Relaxed structures from a DFT study of an O vacancy holding one H in amorphous In-Ga-Zn oxide (In:Ga:Zn = 2:1:3)

They can include metastable forms and reference structures, such as a clean host or a free molecule. Learned potentials proposed many of the starting structures, and made any amorphous part.

A periodic cell (Ga12HIn24O89Zn36, charge +1), relaxed in r2SCAN:
162
Lattice="12.5641 0 0 0 12.5641 0 0 0 12.5641" pbc="T T T"
In 9.709 1.562 0.085
O 8.541 10.248 0.131
Zn 5.502 7.103 0.201
O 2.737 2.04 0.279
Zn 4.015 9.821 0.402
O 3.659 4.861 0.476
O 10.319 5.575 0.535
O 0.88 6.942 0.476
In 0.277 8.917 0.728
Ga 0.87 2.184 0.835
O 5.744 2.264 0.817
O 6.518 5.542 0.787
O 3.862 11.929 0.812
Zn 2.664 6.416 0.88
O 0.647 0.349 0.955
O 3.905 7.952 0.974
O 11.498 2.518 1.101
O 8.632 3.128 1.162
Zn 1.934 11.568 1.234
O 6.97 8.188 1.33
Ga 11.56 12.307 1.46
In 5.198 4.153 1.685
O 11.623 10.445 1.661
O 9.777 0.242 1.823
O 6.874 11.745 1.835
Zn 8.77 11.157 1.885
Zn 6.39 9.842 2.025
Zn 6.566 1.142 2.098
Ga 10.482 6.118 2.282
O 11.282 7.829 2.307
O 1.13 2.788 2.741
O 1.521 8.848 2.713
O 4.607 9.98 2.749
Zn 4.181 11.956 2.733
Zn 11.715 3.413 2.796
O 8.879 5.591 2.924
O 2.384 6.127 2.884
In 7.104 6.671 2.865
Ga 8.423 3.576 2.988
O 11.898 5.297 3.135
O 5.078 6.352 3.1
In 3.694 7.91 3.103
Ga 10.857 9.457 3.077
In 0.556 6.996 3.179
O 2.223 11.858 3.218
O 6.69 4.195 3.272
O 9.111 9.9 3.341
O 7.852 1.702 3.437
Zn 2.225 4.297 3.432
O 11.86 0.287 3.47
O 4.052 3.55 3.55
Zn 9.915 1.192 3.557
O 5.277 0.614 3.721
O 10.098 3.133 3.899
In 1.15 1.031 3.977
In 1.563 10.092 4.378
Zn 5.318 4.917 4.463
O 11.869 10.011 4.538
In 7.329 0.043 4.617
Ga 4.525 2.076 4.574
O 7.062 7.856 4.709
Zn 4.913 10.164 4.686
O 6.793 10.587 4.784
O 3.368 8.916 4.993
Ga 8.32 9.22 4.955
Zn 11.167 11.778 5.033
O 9.404 12.554 5.01
O 9.845 7.908 5.062
O 0.297 7.442 5.207
O 2.853 1.519 5.293
O 1.621 4.881 5.404
O 7.877 5.335 5.74
H 1.383 11.291 5.691
O 0.053 2.269 5.758
Zn 10.844 3.283 5.774
O 5.766 2.536 5.855
Zn 11.463 8.611 5.917
Ga 0.137 5.831 6.018
Ga 9.372 6.386 5.984
O 4.969 5.73 6.084
Zn 1.776 3.032 6.192
O 10.916 5.297 6.306
In 7.596 3.456 6.399
O 4.454 11.105 6.399
Zn 3.174 5.578 6.563
Zn 3.185 0.003 6.685
O 7.334 0.133 6.728
In 6.509 6.971 6.663
O 8.522 10.003 6.687
O 9.42 2.561 6.874
O 11.36 12.284 6.908
Zn 9.406 0.486 7.007
In 6.588 10.745 7.102
In 3.694 9.226 7.213
O 8.531 7.295 7.435
O 1.614 9.3 7.397
Zn 6.097 1.317 7.458
Zn 12.393 1.326 7.48
O 2.871 3.865 7.553
O 5.739 8.792 7.565
O 1.566 0.068 7.708
O 11.424 9.291 7.693
In 0.237 10.927 7.668
O 0.451 6.227 7.839
O 3.202 7.093 7.933
O 4.377 0.809 8.098
O 6.987 2.83 8.348
Ga 1.448 7.695 8.291
In 9.377 9.207 8.409
O 12.19 3.681 8.584
O 6.252 6 8.745
In 11.142 5.523 8.809
In 3.975 2.641 8.878
Zn 1.416 4.315 8.868
O 9.313 0.753 9.019
O 9.159 4.833 8.98
O 6.434 11.305 9.205
In 9.062 2.779 9.307
O 3.815 10.048 9.295
O 12.269 1.046 9.431
In 8.176 6.672 9.465
O 10.378 7.506 9.453
Zn 1.587 0.652 9.622
Zn 6.484 4.261 9.566
In 4.214 6.182 9.622
Zn 4.608 12.047 9.601
O 0.158 10.777 9.785
O 2.181 2.526 9.877
Zn 11.82 8.942 9.854
O 9.724 10.774 9.854
Zn 8.142 12.034 9.86
O 1.156 8.181 10.047
O 7.755 8.715 9.961
In 5.738 9.278 9.966
Zn 11.028 12.294 10.013
O 4.618 4.119 10.156
Zn 12.184 2.737 10.33
O 2.272 5.456 10.26
In 2.056 10.2 10.462
O 2.854 12.227 10.691
O 11.779 5.625 10.823
O 5.01 1.217 10.878
O 5.011 7.528 10.92
O 7.465 3.429 11.039
O 10.309 2.885 11.086
Zn 0.891 6.514 11.155
In 2.77 3.75 11.555
O 8.494 6.673 11.554
Zn 10.523 6.989 11.566
O 7.774 0.589 11.702
Ga 6.498 1.978 11.713
O 11.306 8.811 11.811
Zn 10.232 10.476 11.812
O 5.609 10.203 11.9
O 0.661 3.429 11.969
Ga 3.668 0.671 12.092
Zn 7.945 8.502 12.112
O 10.851 12.354 12.053
Zn 11.461 4.228 12.321
Zn 6.948 11.48 12.369
In 8.297 4.817 12.547
O 1.942 10.024 12.557

A periodic cell (Ga12HIn24O89Zn36, charge +1), relaxed in HSE06:
162
Lattice="12.5641 0 0 0 12.5641 0 0 0 12.5641" pbc="T T T"
In 9.718 1.567 0.087
O 8.548 10.24 0.13
Zn 5.497 7.108 0.214
O 2.725 2.031 0.259
Zn 4.007 9.819 0.392
O 3.644 4.834 0.498
O 10.299 5.572 0.528
O 0.897 6.961 0.472
In 0.281 8.917 0.723
Ga 0.863 2.185 0.829
O 5.759 2.263 0.824
O 6.507 5.533 0.78
O 3.852 11.929 0.808
Zn 2.671 6.413 0.901
O 0.638 0.353 0.956
O 3.904 7.956 0.991
O 11.498 2.52 1.095
O 8.637 3.132 1.152
Zn 1.928 11.574 1.225
O 6.971 8.181 1.336
Ga 11.56 12.306 1.463
In 5.208 4.139 1.674
O 11.629 10.443 1.657
O 9.786 0.243 1.818
O 6.883 11.73 1.836
Zn 8.781 11.152 1.883
Zn 6.388 9.834 2.041
Zn 6.565 1.126 2.107
Ga 10.478 6.119 2.268
O 11.28 7.827 2.311
O 1.135 2.782 2.739
O 1.51 8.847 2.717
Zn 4.175 11.952 2.729
Zn 11.716 3.415 2.789
O 4.611 9.981 2.768
O 8.872 5.6 2.905
O 2.377 6.141 2.899
In 7.106 6.676 2.869
Ga 8.42 3.575 2.975
O 11.903 5.303 3.096
O 5.087 6.382 3.107
In 3.69 7.917 3.109
Ga 10.865 9.455 3.073
In 0.55 7 3.182
O 2.217 11.862 3.217
O 6.691 4.199 3.256
O 9.122 9.897 3.347
O 7.848 1.695 3.442
Zn 2.234 4.301 3.424
O 11.869 0.293 3.473
O 4.061 3.552 3.548
Zn 9.906 1.191 3.555
O 5.274 0.611 3.723
O 10.093 3.135 3.885
In 1.156 1.031 3.962
Zn 5.315 4.933 4.446
In 1.566 10.093 4.366
O 11.871 10.009 4.53
In 7.332 0.043 4.629
Ga 4.535 2.079 4.568
O 7.076 7.853 4.712
Zn 4.925 10.15 4.703
O 6.803 10.592 4.795
O 3.361 8.919 4.99
Ga 8.328 9.216 4.963
Zn 11.17 11.78 5.028
O 9.401 12.555 5.011
O 9.841 7.908 5.085
O 0.287 7.432 5.2
O 2.855 1.524 5.279
O 1.62 4.889 5.411
O 7.884 5.33 5.749
H 1.375 11.28 5.681
O 0.049 2.27 5.765
O 5.783 2.536 5.843
Zn 10.835 3.292 5.769
Zn 11.467 8.616 5.914
Ga 0.139 5.836 6.031
Ga 9.371 6.385 5.996
O 4.983 5.729 6.084
Zn 1.773 3.04 6.176
O 10.919 5.303 6.298
In 7.596 3.465 6.406
O 4.456 11.098 6.413
Zn 3.19 5.573 6.577
Zn 3.193 0.011 6.683
O 7.321 0.12 6.728
In 6.511 6.972 6.664
O 8.509 9.984 6.704
O 9.408 2.566 6.859
O 11.365 12.256 6.909
Zn 9.404 0.497 7.003
In 6.589 10.736 7.106
In 3.693 9.233 7.22
O 8.52 7.285 7.443
O 1.625 9.297 7.404
Zn 6.103 1.327 7.451
Zn 12.405 1.285 7.458
O 5.727 8.789 7.545
O 2.859 3.861 7.556
O 1.569 0.047 7.702
O 11.423 9.288 7.699
In 0.239 10.911 7.674
O 0.443 6.247 7.843
O 3.207 7.086 7.95
O 4.382 0.834 8.102
O 6.997 2.838 8.341
Ga 1.459 7.696 8.297
In 9.378 9.2 8.412
O 12.194 3.718 8.605
In 11.143 5.532 8.83
O 6.254 6 8.759
In 3.947 2.648 8.876
Zn 1.421 4.334 8.879
O 9.304 0.772 9.017
O 9.17 4.834 8.996
O 6.434 11.295 9.199
In 9.054 2.789 9.316
O 3.817 10.034 9.305
O 12.269 1.048 9.414
In 8.172 6.671 9.464
O 10.369 7.508 9.45
Zn 1.583 0.646 9.614
Zn 6.472 4.25 9.567
In 4.222 6.183 9.634
Zn 4.617 12.055 9.601
O 0.177 10.779 9.779
O 9.726 10.774 9.842
O 2.179 2.525 9.887
Zn 11.824 8.946 9.856
Zn 8.144 12.039 9.853
O 1.16 8.188 10.043
O 7.744 8.71 9.951
In 5.736 9.277 9.973
Zn 11.015 12.315 10.011
O 4.605 4.115 10.139
Zn 12.181 2.735 10.317
O 2.286 5.459 10.278
In 2.059 10.2 10.457
O 2.856 12.223 10.682
O 11.78 5.642 10.831
O 5.019 1.2 10.897
O 5.014 7.527 10.921
O 7.458 3.427 11.046
O 10.307 2.873 11.082
Zn 0.895 6.525 11.155
O 8.485 6.668 11.546
In 2.758 3.749 11.562
Zn 10.514 6.992 11.564
O 7.776 0.583 11.703
Ga 6.505 1.969 11.721
O 11.313 8.814 11.811
Zn 10.231 10.48 11.803
O 5.61 10.195 11.899
O 0.657 3.428 11.968
Ga 3.662 0.665 12.083
Zn 7.937 8.5 12.112
O 10.845 12.361 12.05
Zn 11.451 4.229 12.31
Zn 6.954 11.469 12.38
In 8.284 4.822 12.55
O 1.936 10.025 12.545

A periodic cell (Ga12In24O90Zn36), relaxed in r2SCAN:
162
Lattice="12.5641 0 0 0 12.5641 0 0 0 12.5641" pbc="T T T"
In 9.73 1.556 0.09
O 8.563 10.23 0.117
Zn 5.514 7.098 0.216
O 2.765 2.042 0.299
O 3.725 4.886 0.439
O 10.305 5.596 0.53
O 0.885 6.925 0.461
Zn 4.11 9.81 0.467
In 0.309 8.912 0.716
O 0.646 0.328 0.846
O 5.762 2.262 0.804
O 6.567 5.552 0.79
O 3.941 11.93 0.765
Ga 0.896 2.164 0.89
Zn 2.664 6.394 0.873
O 3.912 7.922 0.967
O 11.509 2.509 1.125
Zn 1.975 11.585 1.139
O 8.64 3.13 1.158
O 6.978 8.222 1.431
Ga 11.59 12.303 1.47
In 5.228 4.155 1.679
O 11.637 10.431 1.651
O 9.797 0.239 1.82
Zn 8.83 11.142 1.843
O 6.931 11.752 1.874
Zn 6.608 1.155 2.085
Ga 10.505 6.093 2.285
O 11.301 7.804 2.309
Zn 6.548 9.839 2.401
O 1.53 8.791 2.675
O 4.613 9.96 2.713
Zn 4.214 11.958 2.684
O 1.149 2.682 2.809
Zn 11.775 3.333 2.866
O 2.399 6.068 2.872
In 7.13 6.622 2.861
Ga 8.459 3.566 2.989
O 8.926 5.569 2.979
O 11.933 5.25 3.09
O 5.093 6.323 3.091
In 3.712 7.88 3.092
Ga 10.886 9.437 3.072
O 2.266 11.811 3.088
In 0.577 6.954 3.171
O 6.724 4.203 3.266
O 9.128 9.859 3.309
O 11.87 0.275 3.437
O 7.874 1.704 3.45
Zn 2.225 4.228 3.431
O 4.082 3.534 3.515
Zn 9.943 1.164 3.569
O 5.3 0.6 3.705
O 10.121 3.106 3.919
In 1.179 0.836 4.143
In 1.573 10.098 4.294
Zn 5.321 4.887 4.462
O 11.891 9.996 4.526
In 7.364 12.536 4.546
Ga 4.541 2.06 4.553
O 6.786 10.506 4.554
O 7.1 7.807 4.703
Zn 4.842 10.22 4.666
Ga 8.347 9.177 4.935
O 3.345 8.914 4.961
O 9.424 12.498 4.995
O 9.877 7.904 5.073
Zn 11.244 11.793 5.077
O 0.299 7.409 5.195
O 2.894 1.556 5.301
O 1.631 4.862 5.407
O 1.323 11.648 5.614
O 0.048 2.269 5.816
O 5.768 2.578 5.825
Zn 10.869 3.256 5.797
O 7.889 5.319 5.755
Zn 11.509 8.614 5.925
Ga 0.147 5.806 6.021
Ga 9.386 6.373 5.974
O 4.958 5.744 6.059
Zn 1.788 3.009 6.199
O 10.922 5.281 6.305
In 7.62 3.422 6.366
O 4.467 11.091 6.39
Zn 3.181 5.544 6.578
O 8.462 9.997 6.643
Zn 3.02 12.507 6.64
O 7.291 0.103 6.652
In 6.521 6.948 6.657
O 9.431 2.543 6.88
Zn 9.392 0.471 7
O 11.317 12.349 6.967
In 6.552 10.741 7.111
In 3.693 9.202 7.183
Zn 6.066 1.316 7.392
O 8.548 7.292 7.421
O 1.619 9.295 7.352
O 5.733 8.772 7.536
Zn 12.395 1.373 7.579
O 2.862 3.847 7.581
In 0.325 11.025 7.561
O 11.43 9.369 7.665
O 0.448 6.233 7.836
O 1.567 0.233 7.898
O 3.202 7.082 7.93
O 4.365 0.777 8.041
O 6.998 2.801 8.313
Ga 1.449 7.705 8.269
In 9.377 9.217 8.368
O 12.184 3.691 8.616
O 6.258 5.991 8.724
In 11.141 5.535 8.815
In 3.926 2.562 8.901
Zn 1.419 4.306 8.889
O 9.254 0.751 9.023
O 9.16 4.84 8.997
O 6.415 11.302 9.195
In 9.055 2.779 9.308
O 3.817 10.037 9.271
O 10.398 7.523 9.432
O 12.198 1.104 9.544
Zn 6.46 4.228 9.507
In 8.172 6.685 9.459
Zn 4.568 12.034 9.543
In 4.218 6.165 9.619
O 0.199 10.811 9.717
Zn 1.497 0.66 9.792
Zn 11.834 9.003 9.789
O 9.713 10.77 9.834
O 2.153 2.542 9.938
O 7.76 8.724 9.894
Zn 8.113 12.025 9.896
O 1.156 8.19 10.021
In 5.743 9.265 9.956
Zn 10.992 12.287 9.98
O 4.605 4.099 10.113
O 2.274 5.464 10.27
Zn 12.158 2.807 10.399
In 2.064 10.201 10.448
O 2.87 12.227 10.713
O 5.005 1.253 10.836
O 11.774 5.62 10.834
O 5.052 7.496 10.912
O 7.45 3.428 11.013
O 10.268 2.937 11.124
Zn 0.883 6.531 11.133
Zn 10.529 7.016 11.543
In 2.776 3.761 11.575
O 8.491 6.706 11.554
O 7.749 0.558 11.718
Ga 6.503 1.968 11.692
O 11.348 8.822 11.776
Zn 10.246 10.462 11.787
O 5.65 10.146 11.884
O 0.68 3.46 12.048
O 10.827 12.341 12.041
Ga 3.704 0.691 12.082
Zn 7.907 8.491 12.194
Zn 11.488 4.249 12.401
Zn 6.928 11.436 12.436
In 8.323 4.801 12.5
O 1.981 10.001 12.537

A periodic cell (Ga12In24O90Zn36), relaxed in HSE06:
162
Lattice="12.5641 0 0 0 12.5641 0 0 0 12.5641" pbc="T T T"
In 9.742 1.565 0.093
O 8.578 10.208 0.134
Zn 5.478 7.076 0.223
O 2.753 2.038 0.282
O 3.716 4.868 0.457
O 10.274 5.599 0.508
O 0.897 6.947 0.455
Zn 4.113 9.812 0.483
In 0.315 8.918 0.706
O 0.632 0.336 0.843
O 5.779 2.266 0.814
O 6.554 5.554 0.789
O 3.929 11.94 0.757
Ga 0.888 2.17 0.884
Zn 2.66 6.389 0.899
O 3.906 7.923 0.987
O 11.507 2.518 1.114
O 8.643 3.139 1.144
Zn 1.968 11.598 1.122
O 6.97 8.217 1.523
Ga 11.591 12.304 1.479
O 11.643 10.432 1.648
In 5.234 4.143 1.672
O 9.806 0.247 1.814
Zn 8.839 11.15 1.853
O 6.942 11.743 1.876
Zn 6.606 1.139 2.094
Ga 10.497 6.093 2.261
O 11.29 7.802 2.303
Zn 6.546 9.851 2.475
O 1.51 8.792 2.676
O 4.599 9.968 2.728
Zn 4.2 11.959 2.676
O 1.148 2.678 2.804
Zn 11.773 3.337 2.855
O 8.918 5.568 2.949
O 2.383 6.081 2.887
In 7.119 6.602 2.904
Ga 8.455 3.565 2.975
O 11.934 5.257 3.038
O 5.083 6.342 3.114
In 3.701 7.887 3.101
Ga 10.892 9.435 3.064
O 2.253 11.817 3.079
In 0.562 6.96 3.169
O 6.721 4.213 3.25
O 9.141 9.863 3.316
O 11.873 0.279 3.439
Zn 2.229 4.23 3.427
O 7.866 1.701 3.456
O 4.087 3.528 3.513
Zn 9.931 1.166 3.567
O 5.293 0.592 3.706
O 10.116 3.108 3.903
In 1.179 0.83 4.132
In 1.571 10.108 4.274
Zn 5.302 4.888 4.455
O 11.894 9.992 4.516
O 6.788 10.51 4.54
Ga 4.547 2.055 4.551
In 7.361 12.538 4.564
O 7.113 7.798 4.715
Zn 4.843 10.211 4.69
Ga 8.36 9.164 4.936
O 3.327 8.924 4.953
O 9.417 12.506 4.996
O 9.88 7.895 5.072
Zn 11.24 11.79 5.069
O 0.291 7.393 5.185
O 2.892 1.555 5.285
O 1.636 4.864 5.417
O 1.315 11.643 5.597
O 7.903 5.301 5.736
O 0.041 2.27 5.824
O 5.789 2.557 5.812
Zn 10.858 3.263 5.791
Zn 11.513 8.61 5.912
Ga 0.155 5.806 6.033
Ga 9.392 6.361 5.966
O 4.987 5.713 6.081
Zn 1.785 3.009 6.187
O 10.932 5.279 6.288
In 7.611 3.431 6.375
O 4.467 11.088 6.408
Zn 3.202 5.531 6.595
O 8.455 9.985 6.633
Zn 3.024 12.508 6.629
O 7.277 0.074 6.656
In 6.532 6.942 6.659
O 9.415 2.551 6.87
Zn 9.395 0.482 6.997
O 11.316 12.32 6.964
In 6.555 10.715 7.131
In 3.693 9.205 7.191
Zn 6.076 1.313 7.394
O 8.56 7.262 7.404
O 1.634 9.291 7.362
O 5.714 8.763 7.466
Zn 12.403 1.329 7.553
O 2.851 3.836 7.586
In 0.331 11.01 7.556
O 11.432 9.364 7.659
O 0.437 6.253 7.838
O 1.573 0.209 7.884
O 3.206 7.07 7.944
O 4.37 0.802 8.051
O 7.006 2.811 8.31
Ga 1.461 7.702 8.275
In 9.383 9.217 8.346
O 12.189 3.732 8.64
O 6.27 5.996 8.737
In 11.143 5.549 8.838
In 3.911 2.57 8.907
Zn 1.429 4.32 8.902
O 9.245 0.774 9.021
O 9.168 4.853 9.041
O 6.412 11.301 9.196
In 9.05 2.794 9.314
O 3.836 10.012 9.288
O 10.394 7.528 9.428
O 12.206 1.103 9.52
Zn 6.459 4.228 9.511
In 8.172 6.709 9.453
Zn 4.572 12.037 9.534
In 4.23 6.169 9.624
O 7.744 8.74 9.728
O 0.233 10.808 9.701
Zn 1.502 0.651 9.772
Zn 11.841 9.017 9.786
O 9.72 10.776 9.819
O 2.156 2.541 9.949
Zn 8.117 12.031 9.889
O 1.162 8.195 10.017
In 5.764 9.266 9.989
Zn 10.975 12.317 9.978
O 4.599 4.104 10.095
O 2.291 5.468 10.287
Zn 12.161 2.798 10.385
In 2.078 10.195 10.442
O 2.878 12.222 10.7
O 11.777 5.642 10.843
O 5.01 1.26 10.852
O 5.064 7.49 10.912
O 7.446 3.435 11.026
O 10.273 2.919 11.113
Zn 0.891 6.542 11.132
Zn 10.526 7.032 11.527
In 2.766 3.762 11.581
O 8.466 6.75 11.56
O 7.744 0.55 11.72
Ga 6.51 1.964 11.703
O 11.356 8.834 11.774
Zn 10.239 10.47 11.77
O 5.658 10.133 11.901
O 0.677 3.462 12.046
O 10.813 12.351 12.035
Ga 3.698 0.693 12.068
Zn 11.473 4.253 12.381
Zn 7.952 8.438 12.397
In 8.303 4.818 12.504
O 1.976 10.007 12.525
Zn 6.94 11.419 12.452

A periodic cell (Ga12In24O90Zn36), relaxed in r2SCAN:
162
Lattice="12.5641 0 0 0 12.5641 0 0 0 12.5641" pbc="T T T"
In 9.734 1.55 0.101
O 8.555 10.221 0.133
Zn 5.515 7.064 0.197
O 2.764 2.032 0.308
Zn 4.038 9.792 0.393
O 3.719 4.876 0.457
O 10.32 5.592 0.548
O 0.89 6.925 0.465
In 0.297 8.903 0.732
O 5.758 2.238 0.811
O 6.56 5.515 0.78
O 3.926 11.908 0.771
O 0.639 0.32 0.861
Ga 0.895 2.156 0.902
Zn 2.667 6.393 0.884
O 3.921 7.922 0.967
O 11.509 2.502 1.14
O 8.644 3.121 1.168
Zn 1.966 11.58 1.155
O 6.995 8.151 1.332
Ga 11.582 12.294 1.486
In 5.232 4.133 1.683
O 11.629 10.421 1.663
O 9.784 0.223 1.827
O 6.894 11.719 1.842
Zn 8.795 11.134 1.881
Zn 6.429 9.806 2.039
Zn 6.591 1.121 2.095
Ga 10.508 6.091 2.302
O 11.303 7.803 2.326
O 1.536 8.791 2.684
O 4.639 9.948 2.736
Zn 4.216 11.938 2.694
O 1.149 2.679 2.819
Zn 11.773 3.332 2.878
O 2.402 6.07 2.882
In 7.134 6.636 2.865
Ga 8.453 3.558 2.997
O 8.919 5.572 2.979
O 11.933 5.25 3.116
O 5.103 6.335 3.091
In 3.714 7.884 3.097
Ga 10.872 9.435 3.091
O 2.27 11.802 3.1
In 0.581 6.955 3.188
O 6.722 4.196 3.273
O 9.116 9.864 3.332
O 11.867 0.273 3.443
O 7.87 1.687 3.436
Zn 2.227 4.226 3.437
O 4.085 3.534 3.526
Zn 9.94 1.158 3.57
O 5.297 0.593 3.712
O 10.112 3.104 3.926
In 1.177 0.831 4.152
In 1.579 10.093 4.312
Zn 5.325 4.895 4.459
O 11.889 9.996 4.537
In 7.356 0.021 4.614
Ga 4.543 2.058 4.564
O 7.089 7.832 4.707
Zn 4.897 10.194 4.673
O 6.795 10.571 4.777
O 3.358 8.917 4.965
Ga 8.33 9.21 4.957
O 9.427 12.511 5.009
O 9.869 7.91 5.081
Zn 11.241 11.793 5.088
O 0.302 7.414 5.209
O 2.896 1.556 5.311
O 1.63 4.863 5.411
O 1.31 11.652 5.618
O 0.047 2.27 5.823
O 5.795 2.547 5.825
Zn 10.866 3.255 5.805
O 7.885 5.328 5.755
Zn 11.499 8.615 5.934
Ga 0.145 5.806 6.026
Ga 9.384 6.38 5.981
O 4.96 5.741 6.061
Zn 1.787 3.009 6.203
O 10.92 5.285 6.312
In 7.621 3.44 6.397
O 4.453 11.092 6.402
Zn 3.179 5.549 6.575
Zn 3.022 12.498 6.645
O 7.333 0.133 6.724
In 6.516 6.957 6.658
O 8.509 9.995 6.688
O 9.431 2.549 6.894
Zn 9.406 0.478 7.022
O 11.32 12.351 6.979
In 6.576 10.745 7.097
In 3.704 9.213 7.189
Zn 6.069 1.322 7.426
O 8.541 7.291 7.433
O 1.629 9.305 7.36
Zn 12.398 1.376 7.591
O 2.864 3.852 7.584
O 5.743 8.775 7.564
In 0.324 11.026 7.568
O 11.452 9.355 7.682
O 0.453 6.23 7.841
O 1.571 0.231 7.906
O 3.201 7.085 7.927
O 4.364 0.781 8.053
O 6.998 2.812 8.333
Ga 1.448 7.71 8.264
In 9.397 9.205 8.392
O 12.19 3.684 8.619
O 6.254 5.985 8.729
In 11.148 5.528 8.816
In 3.921 2.567 8.905
Zn 1.42 4.309 8.894
O 9.281 0.753 9.05
O 9.168 4.828 8.979
O 6.419 11.288 9.205
In 9.056 2.777 9.326
O 3.817 10.041 9.288
O 10.402 7.514 9.438
Zn 6.455 4.23 9.534
In 8.175 6.662 9.454
Zn 4.567 12.033 9.542
O 12.204 1.103 9.557
In 4.211 6.162 9.614
O 0.186 10.814 9.727
Zn 1.501 0.663 9.8
Zn 11.838 8.997 9.803
O 2.151 2.546 9.946
O 9.713 10.76 9.854
Zn 8.121 12.021 9.869
O 1.158 8.19 10.021
O 7.76 8.701 9.951
In 5.74 9.261 9.956
Zn 11.003 12.28 9.998
O 4.601 4.096 10.126
O 2.274 5.461 10.277
Zn 12.159 2.807 10.408
In 2.052 10.206 10.44
O 2.868 12.224 10.721
O 5.008 1.237 10.849
O 11.783 5.612 10.836
O 5.029 7.499 10.91
O 7.454 3.42 11.022
O 10.271 2.943 11.141
Zn 0.887 6.533 11.137
O 8.514 6.659 11.537
In 2.774 3.757 11.586
Zn 10.538 6.999 11.55
O 7.762 0.567 11.71
Ga 6.503 1.964 11.699
O 11.343 8.815 11.785
Zn 10.244 10.462 11.814
O 5.66 10.131 11.915
Ga 3.704 0.68 12.094
O 0.681 3.453 12.062
Zn 7.933 8.487 12.099
O 10.831 12.336 12.054
Zn 11.494 4.245 12.415
Zn 6.957 11.453 12.378
In 8.333 4.788 12.513
O 1.967 9.997 12.534

A periodic cell (Ga12HIn24O89Zn36, charge -1), relaxed in r2SCAN:
162
Lattice="12.5641 0 0 0 12.5641 0 0 0 12.5641" pbc="T T T"
In 9.686 1.571 0.04
O 8.584 10.256 0.138
O 2.734 1.976 0.22
Zn 5.499 7.195 0.322
O 3.613 4.843 0.524
O 10.301 5.57 0.516
O 0.878 6.96 0.545
Zn 4.151 9.881 0.564
O 3.9 11.959 0.725
O 0.595 0.358 0.83
Ga 0.865 2.183 0.802
O 5.784 2.331 0.787
O 6.519 5.598 0.819
In 0.302 8.957 0.758
Zn 2.669 6.428 0.959
O 3.865 7.98 1.008
O 11.479 2.54 1.069
O 8.629 3.156 1.149
Zn 1.938 11.624 1.144
Ga 11.542 12.331 1.433
O 6.94 8.277 1.549
O 11.534 10.465 1.617
In 5.205 4.173 1.673
O 9.761 0.282 1.785
Zn 8.793 11.187 1.858
O 6.922 11.787 1.908
Zn 6.613 1.198 2.054
Ga 10.497 6.112 2.26
O 11.247 7.835 2.267
Zn 6.491 9.898 2.579
O 1.123 2.82 2.691
O 4.54 10.051 2.699
Zn 4.096 12.027 2.729
Zn 11.714 3.435 2.762
O 1.481 8.928 2.779
O 8.899 5.587 2.92
In 7.102 6.645 2.92
Ga 8.427 3.608 2.982
O 2.38 6.182 2.953
Ga 10.759 9.45 3.005
O 11.928 5.32 3.103
O 5.051 6.43 3.122
O 2.118 11.961 3.079
In 0.548 7.064 3.192
In 3.681 8.029 3.16
O 6.689 4.259 3.28
O 8.985 9.829 3.289
O 11.82 0.334 3.424
Zn 2.197 4.333 3.435
O 5.287 0.756 3.541
Zn 9.891 1.216 3.54
O 7.864 1.763 3.458
O 4.044 3.615 3.506
O 10.117 3.157 3.888
In 1.119 1.075 3.957
Zn 5.236 4.983 4.426
Ga 4.511 2.118 4.505
O 11.673 9.999 4.489
In 1.463 10.256 4.492
In 7.273 0.029 4.555
O 6.641 10.572 4.646
O 7.077 7.802 4.759
Zn 4.651 10.517 4.818
H 3.764 11.93 4.879
O 9.851 7.827 5.025
Ga 8.359 9.118 4.951
Zn 11.14 11.79 4.993
O 9.354 12.536 4.951
O 3.475 8.948 5.077
O 2.824 1.657 5.211
O 0.28 7.413 5.229
O 1.653 4.861 5.442
O 0.046 2.273 5.745
O 5.781 2.448 5.799
Zn 10.846 3.269 5.767
O 7.924 5.284 5.754
Zn 11.451 8.604 5.869
Ga 0.173 5.812 6.05
Ga 9.419 6.326 6
O 5.03 5.613 6.145
Zn 1.784 3.015 6.236
In 7.568 3.389 6.323
O 10.956 5.254 6.32
Zn 3.238 12.511 6.476
Zn 3.228 5.484 6.628
O 8.544 9.97 6.613
O 7.313 0.054 6.683
In 6.564 6.887 6.7
O 9.41 2.538 6.854
O 4.558 10.992 6.942
O 11.315 12.239 6.886
Zn 9.374 0.444 6.975
In 6.638 10.636 7.144
In 3.774 9.05 7.257
Zn 12.399 1.236 7.399
Zn 6.093 1.254 7.429
O 8.608 7.249 7.439
O 1.603 0.028 7.537
O 1.706 9.206 7.514
In 0.319 10.84 7.493
O 2.893 3.804 7.616
O 5.825 8.653 7.625
O 11.433 9.248 7.66
O 0.475 6.19 7.873
O 4.333 0.824 7.992
O 3.242 6.977 8.002
O 6.985 2.793 8.306
Ga 1.497 7.615 8.38
In 9.409 9.187 8.381
O 12.2 3.688 8.624
O 6.306 5.97 8.772
Zn 1.444 4.279 8.905
In 11.168 5.521 8.857
O 9.281 0.735 8.995
In 4.017 2.565 8.973
O 9.183 4.84 9.044
O 6.448 11.266 9.232
Zn 4.49 11.796 9.198
In 9.088 2.77 9.251
O 12.299 1.012 9.354
O 3.846 9.831 9.411
Zn 1.62 0.592 9.468
Zn 6.511 4.224 9.531
In 8.2 6.693 9.508
O 10.413 7.497 9.481
In 4.266 6.156 9.705
O 0.213 10.763 9.661
O 7.822 8.736 9.84
Zn 11.852 8.954 9.825
O 9.747 10.772 9.817
O 2.172 2.475 9.894
Zn 8.134 12.022 9.893
Zn 11.061 12.258 9.941
In 5.814 9.231 10.033
O 1.153 8.128 10.114
O 4.646 4.114 10.19
Zn 12.228 2.67 10.318
O 2.286 5.44 10.308
In 2.059 10.146 10.464
O 2.917 12.18 10.526
O 4.987 1.356 10.803
O 11.784 5.638 10.87
O 10.336 2.851 11.037
O 7.498 3.443 11.028
O 5.158 7.447 10.982
Zn 0.907 6.484 11.239
In 2.782 3.726 11.573
O 8.473 6.776 11.624
Zn 10.533 7.034 11.584
O 7.726 0.578 11.719
Ga 6.487 2.006 11.677
O 11.354 8.836 11.799
Zn 10.247 10.472 11.778
Ga 3.675 0.64 11.944
O 0.664 3.429 11.952
O 5.742 10.061 11.986
O 10.818 12.368 11.992
Zn 11.436 4.207 12.284
Zn 7.884 8.515 12.359
In 8.276 4.857 12.545
O 1.927 10.056 12.548
Zn 6.93 11.455 12.465
